Relaxed structures from a DFT study of one O atom on free-standing pristine monolayer h-BN

They can include metastable forms, forms that only their symmetry keeps from distorting, and reference structures, such as a clean host or a free molecule. Many lattices were held, and may come from another functional. Learned potentials proposed many of the starting structures, and made any amorphous part.

A sheet (36 B, 36 N and 1 O atoms), relaxed in r2SCAN+rVV10:
73
Lattice="14.9898 0 0 -7.4949 12.9816 0 0 0 14" pbc="T T F"
N 6.244 0.723 6.114
N 8.741 0.722 6.13
B 4.997 1.446 6.149
B 7.495 1.443 6.116
N 7.492 2.886 6.119
N 9.99 2.886 6.127
B 6.244 3.606 6.139
B 8.743 3.605 6.114
B 11.24 3.606 6.128
N -1.251 5.05 6.129
N 8.741 5.048 6.112
N 11.24 5.049 6.096
B -2.5 5.769 6.099
B -0.003 5.77 6.134
B 9.992 5.765 6.101
N -2.501 7.213 6.083
N -0.003 7.213 6.112
N 9.993 7.208 6.108
B -3.748 7.93 6.1
B -1.25 7.933 6.092
B 1.247 7.935 6.137
N -3.751 9.377 6.12
N -1.252 9.376 6.087
N 1.246 9.376 6.135
B -2.497 10.098 6.103
B 0 10.098 6.105
N -2.496 11.54 6.112
N -0.002 11.54 6.101
B -1.246 12.263 6.105
B 1.248 12.261 6.133
N 3.747 0.724 6.192
B 9.993 1.442 6.167
N -0.003 2.886 6.248
N 2.496 2.887 6.223
N 4.994 2.886 6.154
N 12.487 2.89 6.177
B -1.253 3.607 6.185
B 1.244 3.607 6.212
B 3.745 3.608 6.18
N 1.246 5.049 6.163
N 3.745 5.049 6.173
N 6.243 5.049 6.157
B 2.495 5.771 6.167
B 4.994 5.77 6.182
B 7.492 5.766 6.151
N 2.496 7.213 6.166
N 4.994 7.212 6.227
N 7.492 7.21 6.196
B 3.744 7.937 6.217
B 8.745 7.917 6.17
N 8.747 9.363 6.225
B -4.992 10.093 6.192
B 2.495 10.099 6.192
N -4.985 11.542 6.224
N 2.49 11.539 6.183
B -3.734 12.267 6.169
N 11.235 0.725 6.256
B 2.499 1.449 6.264
B 12.488 1.449 6.285
B 6.24 7.929 6.269
N 3.745 9.377 6.254
B 3.739 12.26 6.288
N 1.251 0.724 6.38
N 13.725 0.748 6.437
B -0.021 1.446 6.372
N 6.244 9.372 6.384
B 7.502 10.036 6.395
B 4.983 10.112 6.377
N 4.965 11.539 6.439
B -6.19 12.284 6.392
N 7.554 11.505 6.563
B 6.187 12.294 6.765
O 6.972 11.843 7.917

A sheet (36 B, 36 N and 1 O atoms, net moment 2 μB), relaxed in r2SCAN+rVV10:
73
Lattice="14.9898 0 0 -7.4949 12.9816 0 0 0 14" pbc="T T F"
N 1.24 0.73 5.938
N 3.739 0.729 5.927
N 6.237 0.729 5.916
N 8.734 0.73 5.906
N 11.232 0.73 5.895
N 13.729 0.731 5.882
B -0.014 1.452 5.92
B 2.493 1.452 5.944
B 4.988 1.45 5.931
B 7.486 1.451 5.916
B 9.983 1.451 5.902
B 12.48 1.452 5.889
N -0.01 2.892 5.923
N 4.987 2.893 5.947
N 7.486 2.893 5.928
N 9.983 2.893 5.905
N 12.481 2.894 5.895
B -1.26 3.614 5.91
B 1.24 3.614 5.941
B 6.237 3.614 5.944
B 8.735 3.614 5.921
B 11.232 3.615 5.902
N -1.258 5.056 5.913
N 1.24 5.056 5.94
N 8.735 5.057 5.931
N 11.233 5.057 5.909
B -2.508 5.778 5.909
B -0.009 5.777 5.925
B 2.489 5.777 5.949
B 7.486 5.777 5.946
B 9.984 5.778 5.92
N -2.507 7.22 5.908
N -0.009 7.22 5.92
N 2.49 7.22 5.944
N 9.984 7.22 5.921
B -3.756 7.941 5.91
B -1.258 7.941 5.909
B 1.24 7.941 5.928
B 3.739 7.941 5.949
B 8.736 7.941 5.936
N -3.756 9.383 5.9
N -1.257 9.383 5.902
N 1.241 9.384 5.919
N 3.739 9.384 5.941
N 8.735 9.384 5.932
B -5.003 10.106 5.906
B -2.506 10.105 5.898
B -0.009 10.105 5.908
B 2.489 10.105 5.925
B 4.987 10.106 5.94
B 7.486 10.098 5.942
N -5.001 11.545 5.886
N -2.506 11.547 5.897
N -0.009 11.547 5.905
N 2.489 11.548 5.912
N 4.987 11.549 5.921
N 7.484 11.547 5.922
B -6.245 12.266 5.944
B -3.755 12.267 5.903
B -1.258 12.268 5.905
B 1.24 12.269 5.907
B 3.737 12.27 5.909
B 6.229 12.275 5.917
N 2.49 2.893 5.951
B 3.739 3.614 5.953
N 3.739 5.056 5.957
N 6.237 5.057 5.953
B 4.988 5.777 5.958
N 4.988 7.22 5.959
N 7.486 7.22 5.951
B 6.237 7.94 5.955
N 6.237 9.383 5.951
O -6.937 12.402 8.118

A sheet (36 B, 36 N and 1 O atoms, net moment 2 μB), relaxed in r2SCAN+rVV10:
73
Lattice="14.9898 0 0 -7.4949 12.9816 0 0 0 14" pbc="T T F"
N 6.245 0.722 6.007
N 8.741 0.722 6.005
B 4.999 1.445 6.037
B 7.494 1.444 6.007
B 9.989 1.444 6.034
N 4.997 2.886 6.047
N 7.493 2.885 6.014
N 9.99 2.886 6.047
B 6.245 3.607 6.026
B 8.742 3.607 6.025
N 3.747 5.05 6.046
N 6.245 5.049 6.026
N 8.742 5.049 6.022
N 11.239 5.05 6.043
B -2.503 5.772 6.027
B -0.001 5.771 6.034
B 2.499 5.772 6.033
B 4.996 5.77 6.028
B 7.494 5.77 6.023
B 9.991 5.77 6.022
N -2.5 7.213 5.994
N -0.001 7.212 5.997
N 2.497 7.213 6.005
N 4.995 7.212 6.018
N 7.493 7.212 6.027
N 9.992 7.212 6.007
B -3.75 7.933 5.997
B -1.251 7.933 5.988
B 1.249 7.934 5.994
B 3.747 7.933 6.01
B 6.245 7.933 6.031
B 8.742 7.933 6.025
N -3.748 9.375 5.998
N -1.251 9.376 5.979
N 1.248 9.376 5.984
N 3.745 9.375 6.009
N 8.743 9.374 6.049
B -4.998 10.093 6.035
B -2.5 10.096 5.993
B -0.001 10.097 5.981
B 2.497 10.097 5.998
B 4.995 10.094 6.038
N -2.5 11.54 6.006
N -0.002 11.54 5.985
N 2.497 11.54 6.005
B -3.748 12.26 6.044
B -1.25 12.262 5.998
B 1.248 12.262 5.997
B 3.745 12.26 6.038
N 3.75 0.723 6.065
N 11.236 0.722 6.057
B 12.482 1.442 6.145
B -1.254 3.614 6.148
B 1.25 3.613 6.147
B 3.747 3.607 6.082
B 11.241 3.606 6.083
N -1.254 5.052 6.054
N 1.251 5.052 6.056
N 6.244 9.374 6.053
B 7.493 10.096 6.087
N -4.997 11.535 6.064
N 4.993 11.535 6.056
B 6.239 12.255 6.144
N 1.267 0.711 6.21
N 13.718 0.71 6.197
B 2.507 1.444 6.153
N -0.002 2.909 6.207
N 2.502 2.888 6.155
N 12.485 2.888 6.156
N 7.493 11.534 6.156
B -6.243 12.251 6.153
B -0.006 1.445 6.551
O 0.022 1.423 8.021
